Relaxed structures from a DFT study of a free-standing (100) film of 6 cation layers cut from antipolar orthorhombic (Pbca) ZrO2; indexed on a 10.1 × 5.3 × 5.1 Å cell, with 1 HF taken up on each face per 27 Å² cell

They can include metastable forms, forms that only their symmetry keeps from distorting, and reference structures, such as a clean host or a free molecule. Many lattices were held, and may come from another functional. Learned potentials proposed many of the starting structures, and made any amorphous part.

A film (2 F, 2 H, 24 O and 12 Zr atoms), relaxed in r2SCAN+rVV10:
40
Lattice="5.0853 0 0 0 5.2627 0 0 0 29.7" pbc="T T F"
F 4.103 1.695 6.987
H 4.278 5.213 7.027
O 4.675 4.544 7.608
O 2.132 3.639 7.671
Zr 3.756 2.875 8.526
Zr 1.288 5.007 8.785
O 2.562 1.25 9.508
O 0.008 1.402 9.603
O 0.024 3.91 10.013
O 2.573 3.974 10.15
Zr 3.855 0.206 10.982
Zr 1.292 2.431 10.974
O 0.688 0.63 11.919
O 3.2 1.947 11.934
O 0.669 3.272 12.729
O 3.241 4.602 12.763
Zr 3.846 2.807 13.691
Zr 1.314 5.065 13.69
O 0.013 1.241 14.615
O 2.549 1.361 14.628
O 2.569 3.873 15.089
O 0.033 3.992 15.076
Zr 3.82 0.175 16.012
Zr 1.267 2.433 16.014
O 4.425 1.971 16.941
O 1.912 0.641 16.975
O 1.894 3.263 17.785
O 4.465 4.578 17.769
Zr 3.81 2.837 18.721
Zr 1.288 5.062 18.729
O 0.006 1.341 19.555
O 2.555 1.28 19.689
O 2.573 4.034 20.105
O 0.019 3.881 20.19
Zr 1.292 2.376 20.918
Zr 3.912 0.244 21.177
O 0.444 1.015 22.036
O 2.985 1.906 22.1
H 3.392 2.578 22.671
F 3.608 4.308 22.713

A film (2 F, 2 H, 24 O and 12 Zr atoms), relaxed in r2SCAN+rVV10:
40
Lattice="5.0853 0 0 0 5.2627 0 0 0 29.7" pbc="T T F"
F 1.052 1.061 7.021
H 0.755 2.792 6.989
O 0.295 3.463 7.52
O 2.837 4.168 7.597
Zr 1.337 5.045 8.494
Zr 3.785 2.907 8.77
O 2.579 1.297 9.495
O 0.025 1.409 9.611
O 5.065 4.031 9.98
O 2.516 3.977 10.119
Zr 3.831 0.226 10.974
Zr 1.263 2.459 10.969
O 3.166 1.99 11.917
O 0.633 0.688 11.95
O 0.618 3.322 12.706
O 3.191 4.634 12.748
Zr 3.811 2.842 13.684
Zr 1.276 5.104 13.687
O 5.062 1.282 14.621
O 2.513 1.398 14.621
O 2.536 3.908 15.085
O 5.082 4.029 15.068
Zr 3.786 0.213 16.011
Zr 1.233 2.473 16.012
O 4.391 2.01 16.943
O 1.879 0.681 16.972
O 1.861 3.303 17.783
O 4.434 4.618 17.766
Zr 3.778 2.877 18.72
Zr 1.256 5.102 18.728
O 5.059 1.381 19.555
O 2.522 1.32 19.688
O 2.54 4.074 20.104
O 5.072 3.922 20.189
Zr 1.26 2.417 20.917
Zr 3.879 0.284 21.177
O 0.411 1.056 22.036
O 2.952 1.946 22.1
H 3.359 2.62 22.669
F 3.571 4.347 22.711

A film (2 F, 2 H, 24 O and 12 Zr atoms), relaxed in r2SCAN+rVV10:
40
Lattice="5.0853 0 0 0 5.2627 0 0 0 30.1" pbc="T T F"
F 4.038 1.671 6.975
H 4.245 5.202 7.013
O 4.649 4.53 7.586
O 2.105 3.635 7.652
Zr 3.724 2.867 8.509
Zr 1.258 5 8.767
O 2.53 1.242 9.494
O 5.063 1.394 9.584
O 5.081 3.904 9.996
O 2.544 3.966 10.131
Zr 3.824 0.198 10.966
Zr 1.262 2.424 10.956
O 0.653 0.628 11.91
O 3.17 1.941 11.912
O 0.639 3.269 12.708
O 3.208 4.597 12.746
Zr 3.819 2.796 13.668
Zr 1.28 5.06 13.678
O 5.064 1.236 14.618
O 2.518 1.362 14.608
O 2.542 3.863 15.066
O 0.003 3.971 15.056
Zr 3.784 0.139 15.997
Zr 1.251 2.417 16.004
O 1.876 0.643 16.953
O 4.475 1.928 16.997
O 4.413 4.599 17.724
O 1.928 3.305 17.757
Zr 3.737 2.723 18.694
Zr 1.213 5.021 18.724
O 2.495 1.262 19.596
O 5.052 1.155 19.879
O 5.066 3.698 19.878
O 2.502 3.929 20.317
Zr 1.205 2.389 21.117
Zr 3.78 0.117 21.162
O 2.43 1.167 22.127
O 0.115 4.107 22.248
F 4.93 1.477 22.398
H 0.37 4.413 23.125
